Relaxed structures: P63/mcm Zr5Si3(10-10) on P4/nmm LaOCl(001)

3 cells of Zr5Si3(10-10) on 8 of LaOCl(001), with [1-210] along [100]; the film is strained by +2.7% and −1.6% in the plane and −0.4% along its normal. The learned potential PET-MAD placed the film on the substrate, for up to three pairs of terminations. DFT then relaxed up to 6 Å on each side of the interface, with the rest of the substrate held and the rest of the film rigid, and the same atoms of each slab alone.

The interface (48 Cl, 48 La, 48 O, 36 Si and 60 Zr atoms), relaxed in r2SCAN+rVV10:
240
Lattice="8.1982 0 0 0 16.3965 0 0 0 46.08" pbc="T T F"
Cl 2.048 0.003 6.58
Cl 6.147 0.003 6.58
Cl 2.048 4.102 6.58
Cl 6.147 4.102 6.58
Cl 2.048 8.201 6.58
Cl 6.147 8.201 6.58
Cl 2.048 12.3 6.58
Cl 6.147 12.3 6.58
La 0.003 2.049 7.993
La 4.102 2.049 7.993
La 0.003 6.148 7.993
La 4.102 6.148 7.993
La 0.003 10.247 7.993
La 4.102 10.247 7.993
La 0.003 14.346 7.993
La 4.102 14.346 7.993
O 0.005 0.001 9.208
O 4.105 0.001 9.208
O 2.054 2.05 9.205
O 6.153 2.05 9.205
O 0.005 4.1 9.208
O 4.105 4.1 9.208
O 2.054 6.149 9.205
O 6.153 6.149 9.205
O 0.005 8.199 9.208
O 4.105 8.199 9.208
O 2.054 10.248 9.205
O 6.153 10.248 9.205
O 0.005 12.298 9.208
O 4.105 12.298 9.208
O 2.054 14.347 9.205
O 6.153 14.347 9.205
La 2.052 0.002 10.415
La 6.151 0.002 10.415
La 2.052 4.101 10.415
La 6.151 4.101 10.415
La 2.052 8.2 10.415
La 6.151 8.2 10.415
La 2.052 12.299 10.415
La 6.151 12.299 10.415
Cl 0 2.05 11.768
Cl 4.099 2.05 11.768
Cl 0 6.149 11.768
Cl 4.099 6.149 11.768
Cl 0 10.248 11.768
Cl 4.099 10.248 11.768
Cl 0 14.347 11.768
Cl 4.099 14.347 11.768
Cl 2.05 0 13.571
Cl 6.149 0 13.571
Cl 2.05 4.099 13.571
Cl 6.149 4.099 13.571
Cl 2.05 8.198 13.571
Cl 6.149 8.198 13.571
Cl 2.05 12.297 13.571
Cl 6.149 12.297 13.571
La 0 2.05 14.902
La 4.099 2.05 14.902
La 0 6.149 14.902
La 4.099 6.149 14.902
La 0 10.248 14.902
La 4.099 10.248 14.902
La 0 14.347 14.902
La 4.099 14.347 14.902
O 0 0 16.114
O 4.099 0 16.114
O 2.05 2.05 16.114
O 6.149 2.05 16.114
O 0 4.099 16.114
O 4.099 4.099 16.114
O 2.05 6.149 16.114
O 6.149 6.149 16.114
O 0 8.198 16.114
O 4.099 8.198 16.114
O 2.05 10.248 16.114
O 6.149 10.248 16.114
O 0 12.297 16.114
O 4.099 12.297 16.114
O 2.05 14.347 16.114
O 6.149 14.347 16.114
La 2.05 0 17.326
La 6.149 0 17.326
La 2.05 4.099 17.326
La 6.149 4.099 17.326
La 2.05 8.198 17.326
La 6.149 8.198 17.326
La 2.05 12.297 17.326
La 6.149 12.297 17.326
Cl 0 2.05 18.657
Cl 4.099 2.05 18.657
Cl 0 6.149 18.657
Cl 4.099 6.149 18.657
Cl 0 10.248 18.657
Cl 4.099 10.248 18.657
Cl 0 14.347 18.657
Cl 4.099 14.347 18.657
Cl 2.05 0 20.46
Cl 6.149 0 20.46
Cl 2.05 4.099 20.46
Cl 6.149 4.099 20.46
Cl 2.05 8.198 20.46
Cl 6.149 8.198 20.46
Cl 2.05 12.297 20.46
Cl 6.149 12.297 20.46
La 4.083 2.037 21.758
La 0.033 2.063 21.762
La 4.084 6.141 21.826
La 8.171 6.134 21.823
La 4.084 10.256 21.826
La 8.171 10.262 21.823
La 0.033 14.333 21.762
La 4.083 14.359 21.759
O 0.071 0 22.926
O 4.087 0 22.937
O 6.154 2.048 22.905
O 6.154 14.348 22.905
O 2.074 2.057 23.027
O 8.192 4.101 23.017
O 6.135 6.138 23.047
O 4.107 8.198 22.979
O 6.135 10.258 23.047
O 8.192 12.295 23.017
O 2.074 14.339 23.027
O 4.062 4.091 23.059
O 2.007 6.137 23.073
O 8.163 8.198 23.101
O 2.007 10.259 23.073
O 4.062 12.306 23.059
La 6.235 0 24.125
La 2.081 0 24.215
La 6.094 4 24.195
La 2.031 8.198 24.217
La 6.094 12.396 24.195
La 2.02 4.073 24.284
La 6.128 8.198 24.256
La 2.02 12.323 24.284
Cl 8.179 2.025 25.436
Cl 8.178 14.372 25.435
Cl 4.296 1.709 25.588
Cl 4.107 6.437 25.599
Cl 4.107 9.959 25.599
Cl 4.296 14.686 25.589
Cl 7.733 5.64 25.962
Cl 7.733 10.755 25.962
Zr 5.337 -0.001 27.68
Zr 5.449 5.426 27.709
Zr 3.366 8.197 27.654
Zr 5.449 10.969 27.709
Zr 3.351 2.822 27.755
Zr 3.351 13.573 27.755
Zr 0.219 1.347 28.041
Zr 0.22 15.047 28.041
Zr 0.336 4.086 28.116
Zr 0.336 12.308 28.116
Zr 0.38 6.855 28.156
Zr 0.38 9.54 28.156
Si 2.702 0 28.527
Si 6.015 2.775 28.535
Si 2.789 5.491 28.541
Si 6.055 8.197 28.49
Si 2.789 10.903 28.542
Si 6.016 13.62 28.535
Si 6.905 -0.002 30.056
Si 1.858 2.703 30.07
Si 6.945 5.457 30.057
Si 1.929 8.197 30.086
Si 6.945 10.937 30.057
Si 1.858 13.691 30.071
Zr 4.385 1.363 30.407
Zr 4.41 4.104 30.437
Zr 4.436 6.837 30.414
Zr 4.436 9.557 30.413
Zr 4.41 12.29 30.437
Zr 4.385 15.031 30.406
Zr 1.309 -0.001 31.006
Zr 7.468 2.731 30.998
Zr 1.342 5.447 31.004
Zr 7.505 8.197 31.009
Zr 1.342 10.947 31.004
Zr 7.468 13.663 30.998
Si 3.48 -0.001 32.726
Zr 2.418 2.732 32.726
Si 5.328 2.733 32.725
Si 3.48 5.465 32.726
Zr 6.394 5.462 32.725
Zr 2.418 8.198 32.726
Si 5.328 8.199 32.725
Si 3.48 10.93 32.726
Zr 6.394 10.927 32.725
Zr 2.418 13.663 32.726
Si 5.328 13.664 32.725
Zr 6.394 16.393 32.725
Zr 1.342 -0.001 34.465
Zr 7.468 2.732 34.463
Zr 1.342 5.464 34.465
Zr 7.468 8.197 34.463
Zr 1.342 10.93 34.465
Zr 7.468 13.663 34.463
Zr 4.405 1.367 35.034
Zr 4.406 4.098 35.033
Zr 4.405 6.832 35.034
Zr 4.406 9.564 35.033
Zr 4.405 12.298 35.034
Zr 4.406 15.029 35.033
Si 6.892 -0.001 35.392
Si 1.918 2.733 35.394
Si 6.892 5.465 35.392
Si 1.918 8.199 35.394
Si 6.892 10.93 35.392
Si 1.918 13.664 35.394
Si 5.997 2.732 36.958
Si 2.81 5.462 36.956
Si 5.997 8.198 36.958
Si 2.81 10.928 36.956
Si 5.997 13.663 36.958
Si 2.81 16.393 36.956
Zr 0.305 1.364 37.256
Zr 0.304 4.096 37.257
Zr 0.305 6.83 37.256
Zr 0.304 9.562 37.257
Zr 0.305 12.295 37.256
Zr 0.304 15.027 37.257
Zr 5.443 0 37.882
Zr 3.366 2.73 37.884
Zr 5.443 5.465 37.882
Zr 3.366 8.195 37.884
Zr 5.443 10.93 37.882
Zr 3.366 13.661 37.884
Zr 2.121 0.001 39.536
Si 7.559 0 39.52
Si 1.246 2.731 39.514
Zr 6.687 2.732 39.539
Zr 2.121 5.466 39.536
Si 7.559 5.465 39.52
Si 1.246 8.196 39.514
Zr 6.687 8.198 39.539
Zr 2.121 10.932 39.536
Si 7.559 10.931 39.52
Si 1.246 13.662 39.514
Zr 6.687 13.663 39.539

The strained slab of P63/mcm Zr5Si3(10-10) alone (36 Si and 60 Zr atoms), relaxed in r2SCAN+rVV10:
96
Lattice="8.1982 0 0 0 16.3965 0 0 0 25.6" pbc="T T F"
Zr 3.219 2.73 6.934
Zr 5.522 5.463 6.934
Zr 3.219 8.195 6.934
Zr 5.521 10.928 6.934
Zr 3.219 13.661 6.934
Zr 5.521 16.394 6.934
Zr 0.271 1.363 7.324
Zr 0.271 4.096 7.324
Zr 0.271 6.829 7.324
Zr 0.271 9.561 7.324
Zr 0.271 12.294 7.324
Zr 0.271 15.027 7.324
Si 5.941 2.73 7.496
Si 2.8 5.463 7.495
Si 5.941 8.195 7.496
Si 2.8 10.928 7.496
Si 5.941 13.66 7.496
Si 2.8 16.394 7.496
Si 1.833 2.729 9.266
Si 6.909 5.462 9.266
Si 1.833 8.195 9.266
Si 6.909 10.927 9.266
Si 1.833 13.66 9.266
Si 6.909 16.393 9.266
Zr 4.371 1.363 9.566
Zr 4.371 4.096 9.566
Zr 4.371 6.829 9.566
Zr 4.371 9.561 9.566
Zr 4.371 12.294 9.566
Zr 4.371 15.027 9.566
Zr 7.408 2.729 10.128
Zr 1.333 5.462 10.128
Zr 7.408 8.194 10.128
Zr 1.333 10.928 10.128
Zr 7.408 13.66 10.128
Zr 1.333 16.393 10.128
Zr 2.384 2.73 11.886
Si 5.295 2.731 11.885
Si 3.446 5.462 11.886
Zr 6.36 5.459 11.886
Zr 2.384 8.195 11.886
Si 5.295 8.196 11.885
Si 3.446 10.928 11.886
Zr 6.36 10.925 11.886
Zr 2.384 13.661 11.886
Si 5.295 13.662 11.885
Si 3.446 16.393 11.886
Zr 6.36 16.39 11.886
Zr 7.434 2.729 13.624
Zr 1.308 5.462 13.625
Zr 7.434 8.195 13.624
Zr 1.308 10.927 13.625
Zr 7.434 13.66 13.624
Zr 1.308 16.393 13.625
Zr 4.371 1.364 14.195
Zr 4.372 4.096 14.194
Zr 4.371 6.83 14.195
Zr 4.372 9.562 14.194
Zr 4.371 12.295 14.195
Zr 4.372 15.027 14.194
Si 1.884 2.731 14.554
Si 6.858 5.462 14.552
Si 1.884 8.196 14.554
Si 6.858 10.928 14.552
Si 1.884 13.662 14.554
Si 6.858 16.393 14.552
Si 5.963 2.73 16.118
Si 2.776 5.46 16.117
Si 5.963 8.195 16.118
Si 2.776 10.925 16.117
Si 5.963 13.661 16.118
Si 2.776 16.391 16.117
Zr 0.271 1.362 16.417
Zr 0.27 4.094 16.418
Zr 0.271 6.827 16.417
Zr 0.27 9.56 16.418
Zr 0.271 12.293 16.417
Zr 0.27 15.025 16.418
Zr 3.332 2.727 17.044
Zr 5.409 5.463 17.043
Zr 3.332 8.193 17.044
Zr 5.409 10.928 17.043
Zr 3.332 13.658 17.044
Zr 5.409 16.394 17.043
Zr 2.087 -0.001 18.696
Si 1.212 2.728 18.675
Zr 6.653 2.73 18.7
Zr 2.087 5.464 18.696
Si 7.525 5.463 18.681
Si 1.212 8.194 18.675
Zr 6.653 8.195 18.7
Zr 2.087 10.93 18.696
Si 7.525 10.928 18.681
Si 1.212 13.659 18.675
Zr 6.653 13.661 18.7
Si 7.525 16.394 18.681

The interface (48 Cl, 48 La, 48 O, 36 Si and 60 Zr atoms), relaxed in r2SCAN+rVV10:
240
Lattice="8.1982 0 0 0 16.3965 0 0 0 48" pbc="T T F"
Cl 2.048 0.003 7.348
Cl 6.147 0.003 7.348
Cl 2.048 4.102 7.348
Cl 6.147 4.102 7.348
Cl 2.048 8.201 7.348
Cl 6.147 8.201 7.348
Cl 2.048 12.3 7.348
Cl 6.147 12.3 7.348
La 0.003 2.049 8.762
La 4.102 2.049 8.762
La 0.003 6.148 8.762
La 4.102 6.148 8.762
La 0.003 10.247 8.762
La 4.102 10.247 8.762
La 0.003 14.346 8.762
La 4.102 14.346 8.762
O 0.005 0.001 9.976
O 4.105 0.001 9.976
O 2.054 2.05 9.973
O 6.153 2.05 9.973
O 0.005 4.1 9.976
O 4.105 4.1 9.976
O 2.054 6.149 9.973
O 6.153 6.149 9.973
O 0.005 8.199 9.976
O 4.105 8.199 9.976
O 2.054 10.248 9.973
O 6.153 10.248 9.973
O 0.005 12.298 9.976
O 4.105 12.298 9.976
O 2.054 14.347 9.973
O 6.153 14.347 9.973
La 2.052 0.002 11.184
La 6.151 0.002 11.184
La 2.052 4.101 11.184
La 6.151 4.101 11.184
La 2.052 8.2 11.184
La 6.151 8.2 11.184
La 2.052 12.299 11.184
La 6.151 12.299 11.184
Cl 0 2.05 12.537
Cl 4.099 2.05 12.537
Cl 0 6.149 12.537
Cl 4.099 6.149 12.537
Cl 0 10.248 12.537
Cl 4.099 10.248 12.537
Cl 0 14.347 12.537
Cl 4.099 14.347 12.537
Cl 2.05 0 14.339
Cl 6.149 0 14.339
Cl 2.05 4.099 14.339
Cl 6.149 4.099 14.339
Cl 2.05 8.198 14.339
Cl 6.149 8.198 14.339
Cl 2.05 12.297 14.339
Cl 6.149 12.297 14.339
La 0 2.05 15.67
La 4.099 2.05 15.67
La 0 6.149 15.67
La 4.099 6.149 15.67
La 0 10.248 15.67
La 4.099 10.248 15.67
La 0 14.347 15.67
La 4.099 14.347 15.67
O 0 0 16.883
O 4.099 0 16.883
O 2.05 2.05 16.883
O 6.149 2.05 16.883
O 0 4.099 16.883
O 4.099 4.099 16.883
O 2.05 6.149 16.883
O 6.149 6.149 16.883
O 0 8.198 16.883
O 4.099 8.198 16.883
O 2.05 10.248 16.883
O 6.149 10.248 16.883
O 0 12.297 16.883
O 4.099 12.297 16.883
O 2.05 14.347 16.883
O 6.149 14.347 16.883
La 2.05 0 18.095
La 6.149 0 18.095
La 2.05 4.099 18.095
La 6.149 4.099 18.095
La 2.05 8.198 18.095
La 6.149 8.198 18.095
La 2.05 12.297 18.095
La 6.149 12.297 18.095
Cl 0 2.05 19.426
Cl 4.099 2.05 19.426
Cl 0 6.149 19.426
Cl 4.099 6.149 19.426
Cl 0 10.248 19.426
Cl 4.099 10.248 19.426
Cl 0 14.347 19.426
Cl 4.099 14.347 19.426
Cl 2.05 0 21.228
Cl 6.149 0 21.228
Cl 2.05 4.099 21.228
Cl 6.149 4.099 21.228
Cl 2.05 8.198 21.228
Cl 6.149 8.198 21.228
Cl 2.05 12.297 21.228
Cl 6.149 12.297 21.228
La 0.037 2.06 22.57
La 4.086 2.053 22.555
La 0.016 6.145 22.555
La 4.065 6.138 22.569
La 0.016 10.251 22.556
La 4.065 10.258 22.571
La 0.037 14.336 22.571
La 4.086 14.343 22.555
O 4.091 0 23.693
O 6.167 2.068 23.712
O 6.133 6.13 23.711
O 0.01 8.198 23.694
O 6.134 10.266 23.713
O 6.167 14.328 23.712
O 0.049 0 23.78
O 0.024 4.121 23.811
O 4.078 4.077 23.812
O 4.054 8.198 23.78
O 0.024 12.275 23.814
O 4.079 12.319 23.813
O 2.055 2.063 23.855
O 2.047 6.135 23.853
O 2.047 10.261 23.856
O 2.055 14.333 23.855
La 6.169 0 24.896
La 6.132 8.197 24.896
La 2.089 0 25.048
La 6.15 4.099 24.95
La 2.014 8.197 25.047
La 6.15 12.298 24.952
La 2.051 4.1 25.083
La 2.052 12.297 25.084
Cl 4.3 1.71 26.343
Cl 8.048 2.177 26.278
Cl 4.254 6.023 26.276
Cl 8.002 6.481 26.34
Cl 8.002 9.903 26.348
Cl 4.255 10.373 26.277
Cl 8.048 14.222 26.277
Cl 4.3 14.686 26.343
Zr 3.969 0.003 28.743
Zr 0.139 8.201 28.743
Si 1.238 0.002 28.802
Zr 0.144 2.713 28.823
Zr 3.965 5.49 28.823
Si 2.871 8.2 28.802
Zr 3.967 10.91 28.823
Zr 0.142 13.689 28.823
Si 2.888 2.885 28.917
Si 1.222 5.319 28.918
Si 1.223 11.086 28.916
Si 2.887 13.514 28.917
Zr 7.242 0.003 30.478
Zr 5.119 2.751 30.497
Zr 7.189 5.452 30.497
Zr 5.066 8.201 30.478
Zr 7.189 10.95 30.496
Zr 5.119 13.65 30.496
Zr 2.089 1.359 31.097
Zr 2.021 6.844 31.098
Zr 2.021 9.558 31.096
Zr 2.089 15.042 31.097
Zr 2.055 4.101 31.214
Zr 2.055 12.3 31.214
Si 4.597 0.003 31.388
Si 7.748 2.718 31.449
Si 4.56 5.485 31.449
Si 7.712 8.201 31.388
Si 4.56 10.916 31.45
Si 7.748 13.684 31.449
Si 0.464 0.001 32.998
Si 3.667 2.723 33.017
Si 0.443 5.48 33.016
Si 3.646 8.202 32.998
Si 0.443 10.92 33.016
Si 3.667 13.679 33.017
Zr 6.157 1.368 33.364
Zr 6.154 4.102 33.369
Zr 6.152 6.837 33.364
Zr 6.152 9.566 33.364
Zr 6.155 12.3 33.37
Zr 6.157 15.035 33.364
Zr 3.09 0.004 33.943
Zr 1.02 2.733 33.943
Zr 3.09 5.469 33.943
Zr 1.02 8.198 33.943
Zr 3.09 10.935 33.943
Zr 1.02 13.664 33.943
Si 5.23 0.004 35.683
Zr 8.144 0.001 35.683
Zr 4.168 2.737 35.683
Si 7.079 2.738 35.682
Si 5.23 5.469 35.683
Zr 8.144 5.467 35.683
Zr 4.168 8.203 35.683
Si 7.079 8.203 35.682
Si 5.23 10.935 35.683
Zr 8.144 10.932 35.683
Zr 4.168 13.668 35.683
Si 7.079 13.669 35.682
Zr 3.095 0.004 37.421
Zr 1.014 2.737 37.42
Zr 3.095 5.469 37.421
Zr 1.014 8.203 37.42
Zr 3.095 10.935 37.421
Zr 1.014 13.668 37.42
Zr 6.154 1.37 38.002
Zr 6.155 4.102 38.002
Zr 6.154 6.835 38.002
Zr 6.155 9.568 38.002
Zr 6.154 12.301 38.002
Zr 6.155 15.033 38.002
Si 0.485 0.006 38.324
Si 3.626 2.74 38.324
Si 0.485 5.471 38.324
Si 3.626 8.206 38.324
Si 0.485 10.937 38.324
Si 3.626 13.671 38.324
Si 4.571 0.005 39.989
Si 7.741 2.737 39.985
Si 4.571 5.47 39.989
Si 7.741 8.203 39.985
Si 4.571 10.935 39.989
Si 7.741 13.668 39.985
Zr 2.056 1.37 40.236
Zr 2.054 4.106 40.236
Zr 2.056 6.835 40.236
Zr 2.054 9.572 40.236
Zr 2.056 12.301 40.236
Zr 2.054 15.037 40.236
Zr 7.232 0.004 40.669
Zr 5.076 2.738 40.667
Zr 7.232 5.469 40.669
Zr 5.076 8.203 40.667
Zr 7.232 10.935 40.669
Zr 5.076 13.669 40.667

The strained slab of P63/mcm Zr5Si3(10-10) alone (36 Si and 60 Zr atoms), relaxed in r2SCAN+rVV10:
96
Lattice="8.1982 0 0 0 16.3965 0 0 0 25.6" pbc="T T F"
Si 1.128 0.003 6.888
Zr 3.872 0.003 6.877
Zr 0.243 2.735 6.876
Si 2.987 2.737 6.887
Si 1.131 5.468 6.888
Zr 3.876 5.469 6.877
Zr 0.243 8.201 6.876
Si 2.987 8.2 6.887
Si 1.129 10.934 6.888
Zr 3.873 10.934 6.877
Zr 0.244 13.667 6.876
Si 2.988 13.666 6.886
Zr 7.198 0.002 8.548
Zr 5.117 2.735 8.547
Zr 7.199 5.468 8.547
Zr 5.117 8.2 8.547
Zr 7.198 10.933 8.547
Zr 5.117 13.666 8.547
Zr 2.059 1.369 9.156
Zr 2.059 4.101 9.156
Zr 2.059 6.834 9.156
Zr 2.059 9.567 9.156
Zr 2.059 12.3 9.156
Zr 2.059 15.032 9.156
Si 4.572 0.002 9.469
Si 7.744 2.735 9.468
Si 4.572 5.468 9.469
Si 7.744 8.201 9.469
Si 4.572 10.933 9.469
Si 7.744 13.666 9.468
Si 0.458 0.001 11.043
Si 3.66 2.736 11.043
Si 0.458 5.467 11.043
Si 3.66 8.202 11.043
Si 0.458 10.933 11.043
Si 3.66 13.667 11.043
Zr 6.158 1.369 11.4
Zr 6.158 4.102 11.4
Zr 6.158 6.835 11.4
Zr 6.158 9.568 11.4
Zr 6.158 12.3 11.4
Zr 6.158 15.033 11.4
Zr 3.094 0.004 11.974
Zr 1.023 2.733 11.974
Zr 3.094 5.469 11.974
Zr 1.023 8.198 11.974
Zr 3.094 10.935 11.974
Zr 1.023 13.664 11.974
Si 5.234 0.004 13.714
Zr 8.148 0.001 13.713
Zr 4.172 2.737 13.714
Si 7.083 2.738 13.713
Si 5.234 5.469 13.714
Zr 8.148 5.467 13.713
Zr 4.172 8.203 13.714
Si 7.083 8.203 13.713
Si 5.234 10.935 13.714
Zr 8.148 10.932 13.713
Zr 4.172 13.668 13.714
Si 7.083 13.669 13.713
Zr 3.099 0.004 15.452
Zr 1.018 2.737 15.451
Zr 3.099 5.469 15.452
Zr 1.018 8.203 15.451
Zr 3.099 10.935 15.452
Zr 1.018 13.668 15.451
Zr 6.157 1.37 16.033
Zr 6.159 4.102 16.033
Zr 6.157 6.835 16.033
Zr 6.159 9.568 16.033
Zr 6.157 12.301 16.033
Zr 6.159 15.033 16.033
Si 0.489 0.006 16.355
Si 3.63 2.74 16.355
Si 0.489 5.471 16.355
Si 3.63 8.206 16.355
Si 0.489 10.937 16.355
Si 3.63 13.671 16.355
Si 4.575 0.005 18.02
Si 7.745 2.737 18.016
Si 4.575 5.47 18.02
Si 7.745 8.203 18.016
Si 4.575 10.935 18.02
Si 7.745 13.668 18.016
Zr 2.06 1.37 18.266
Zr 2.058 4.106 18.267
Zr 2.06 6.835 18.266
Zr 2.058 9.572 18.267
Zr 2.06 12.301 18.266
Zr 2.058 15.037 18.267
Zr 7.236 0.004 18.699
Zr 5.08 2.738 18.698
Zr 7.236 5.469 18.699
Zr 5.08 8.203 18.698
Zr 7.236 10.935 18.699
Zr 5.08 13.669 18.698

The interface (48 Cl, 48 La, 48 O, 36 Si and 60 Zr atoms), relaxed in r2SCAN+rVV10:
240
Lattice="8.1982 0 0 0 16.3965 0 0 0 48" pbc="T T F"
Cl 2.048 0.003 7.354
Cl 6.147 0.003 7.354
Cl 2.048 4.102 7.354
Cl 6.147 4.102 7.354
Cl 2.048 8.201 7.354
Cl 6.147 8.201 7.354
Cl 2.048 12.3 7.354
Cl 6.147 12.3 7.354
La 0.003 2.049 8.767
La 4.102 2.049 8.767
La 0.003 6.148 8.767
La 4.102 6.148 8.767
La 0.003 10.247 8.767
La 4.102 10.247 8.767
La 0.003 14.346 8.767
La 4.102 14.346 8.767
O 0.005 0.001 9.982
O 4.105 0.001 9.982
O 2.054 2.05 9.978
O 6.153 2.05 9.978
O 0.005 4.1 9.982
O 4.105 4.1 9.982
O 2.054 6.149 9.978
O 6.153 6.149 9.978
O 0.005 8.199 9.982
O 4.105 8.199 9.982
O 2.054 10.248 9.978
O 6.153 10.248 9.978
O 0.005 12.298 9.982
O 4.105 12.298 9.982
O 2.054 14.347 9.978
O 6.153 14.347 9.978
La 2.052 0.002 11.189
La 6.151 0.002 11.189
La 2.052 4.101 11.189
La 6.151 4.101 11.189
La 2.052 8.2 11.189
La 6.151 8.2 11.189
La 2.052 12.299 11.189
La 6.151 12.299 11.189
Cl 0 2.05 12.542
Cl 4.099 2.05 12.542
Cl 0 6.149 12.542
Cl 4.099 6.149 12.542
Cl 0 10.248 12.542
Cl 4.099 10.248 12.542
Cl 0 14.347 12.542
Cl 4.099 14.347 12.542
Cl 2.05 0 14.344
Cl 6.149 0 14.344
Cl 2.05 4.099 14.344
Cl 6.149 4.099 14.344
Cl 2.05 8.198 14.344
Cl 6.149 8.198 14.344
Cl 2.05 12.297 14.344
Cl 6.149 12.297 14.344
La 0 2.05 15.675
La 4.099 2.05 15.675
La 0 6.149 15.675
La 4.099 6.149 15.675
La 0 10.248 15.675
La 4.099 10.248 15.675
La 0 14.347 15.675
La 4.099 14.347 15.675
O 0 0 16.888
O 4.099 0 16.888
O 2.05 2.05 16.888
O 6.149 2.05 16.888
O 0 4.099 16.888
O 4.099 4.099 16.888
O 2.05 6.149 16.888
O 6.149 6.149 16.888
O 0 8.198 16.888
O 4.099 8.198 16.888
O 2.05 10.248 16.888
O 6.149 10.248 16.888
O 0 12.297 16.888
O 4.099 12.297 16.888
O 2.05 14.347 16.888
O 6.149 14.347 16.888
La 2.05 0 18.1
La 6.149 0 18.1
La 2.05 4.099 18.1
La 6.149 4.099 18.1
La 2.05 8.198 18.1
La 6.149 8.198 18.1
La 2.05 12.297 18.1
La 6.149 12.297 18.1
Cl 0 2.05 19.431
Cl 4.099 2.05 19.431
Cl 0 6.149 19.431
Cl 4.099 6.149 19.431
Cl 0 10.248 19.431
Cl 4.099 10.248 19.431
Cl 0 14.347 19.431
Cl 4.099 14.347 19.431
Cl 2.05 0 21.233
Cl 6.149 0 21.233
Cl 2.05 4.099 21.233
Cl 6.149 4.099 21.233
Cl 2.05 8.198 21.233
Cl 6.149 8.198 21.233
Cl 2.05 12.297 21.233
Cl 6.149 12.297 21.233
La 8.178 2.04 22.544
La 0.007 6.158 22.546
La 0.007 10.238 22.546
La 8.179 14.355 22.544
La 4.091 2.044 22.572
La 4.096 6.154 22.575
La 4.097 10.241 22.575
La 4.091 14.351 22.572
O 6.115 2.043 23.744
O 8.19 4.1 23.693
O 2.067 6.155 23.741
O 2.067 10.24 23.742
O 8.19 12.295 23.693
O 6.116 14.352 23.744
O 8.187 0 23.754
O 2.049 2.03 23.793
O 4.093 4.1 23.796
O 6.137 6.168 23.802
O 8.193 8.198 23.766
O 6.138 10.227 23.803
O 4.094 12.295 23.796
O 2.05 14.366 23.791
O 4.075 0 23.879
O 4.111 8.198 23.882
La 1.992 -0.001 24.999
La 6.16 -0.001 25.017
La 2 4.089 24.961
La 6.181 4.106 24.966
La 2.021 8.197 25.02
La 6.19 8.197 25.008
La 2.001 12.306 24.961
La 6.182 12.289 24.965
Cl 8.072 2.1 26.147
Cl 8.076 14.296 26.145
Cl 0.116 6.082 26.164
Cl 0.12 10.313 26.167
Cl 4.211 2.223 26.431
Cl 3.946 5.984 26.422
Cl 3.943 10.413 26.429
Cl 4.208 14.173 26.424
Si 1.562 8.185 28.733
Si 6.544 16.383 28.732
Si 1.561 2.784 28.773
Si 6.546 5.384 28.774
Si 6.546 10.982 28.775
Si 1.561 13.581 28.772
Zr 4.054 4.083 28.906
Zr 4.054 12.283 28.906
Zr 4.031 1.353 28.965
Zr 4.075 6.816 28.963
Zr 4.075 9.551 28.964
Zr 4.031 15.014 28.964
Zr 0.966 5.446 29.544
Zr 0.966 10.921 29.541
Zr 7.142 2.727 29.568
Zr 7.115 8.184 29.606
Zr 7.142 13.64 29.57
Zr 0.986 16.382 29.596
Si 4.992 2.723 31.277
Si 3.101 5.446 31.274
Si 4.995 8.183 31.299
Si 3.1 10.921 31.274
Si 4.992 13.645 31.277
Si 3.099 16.381 31.298
Zr 2.124 2.717 31.365
Zr 5.971 5.452 31.364
Zr 2.115 8.184 31.352
Zr 5.97 10.915 31.364
Zr 2.123 13.65 31.365
Zr 5.98 16.382 31.351
Zr 7.128 2.712 33.037
Zr 0.961 5.458 33.031
Zr 7.13 8.185 33.045
Zr 0.961 10.911 33.031
Zr 7.127 13.658 33.037
Zr 0.959 16.383 33.04
Zr 4.045 1.351 33.618
Zr 4.046 4.084 33.619
Zr 4.045 6.817 33.618
Zr 4.046 9.549 33.619
Zr 4.045 12.282 33.618
Zr 4.046 15.015 33.619
Si 1.543 2.72 33.993
Si 6.545 5.454 33.992
Si 1.543 8.186 33.993
Si 6.545 10.919 33.992
Si 1.543 13.651 33.993
Si 6.545 16.385 33.992
Si 5.642 2.72 35.525
Si 2.445 5.45 35.526
Si 5.642 8.186 35.525
Si 2.445 10.915 35.526
Si 5.642 13.651 35.525
Si 2.445 16.381 35.526
Zr 8.143 1.352 35.901
Zr 8.143 4.084 35.902
Zr 8.143 6.817 35.901
Zr 8.143 9.55 35.902
Zr 8.143 12.283 35.901
Zr 8.143 15.015 35.902
Zr 3.013 2.717 36.465
Zr 5.073 5.449 36.466
Zr 3.013 8.182 36.465
Zr 5.073 10.915 36.466
Zr 3.013 13.647 36.465
Zr 5.073 16.381 36.466
Si 0.91 2.718 38.219
Zr 6.156 2.717 38.167
Zr 1.933 5.449 38.167
Si 7.177 5.451 38.219
Si 0.91 8.184 38.219
Zr 6.156 8.182 38.167
Zr 1.933 10.915 38.167
Si 7.177 10.916 38.219
Si 0.91 13.649 38.219
Zr 6.156 13.648 38.167
Zr 1.933 16.38 38.167
Si 7.177 16.382 38.219
Zr 3.008 2.722 39.986
Zr 5.079 5.45 39.991
Zr 3.008 8.188 39.986
Zr 5.079 10.916 39.991
Zr 3.008 13.653 39.986
Zr 5.079 16.381 39.991
Zr 8.141 1.352 40.466
Zr 8.144 4.088 40.467
Zr 8.141 6.817 40.466
Zr 8.144 9.553 40.467
Zr 8.141 12.283 40.466
Zr 8.144 15.018 40.467
Si 5.651 2.718 40.817
Si 2.435 5.453 40.818
Si 5.651 8.183 40.817
Si 2.435 10.919 40.818
Si 5.651 13.649 40.817
Si 2.435 16.384 40.818
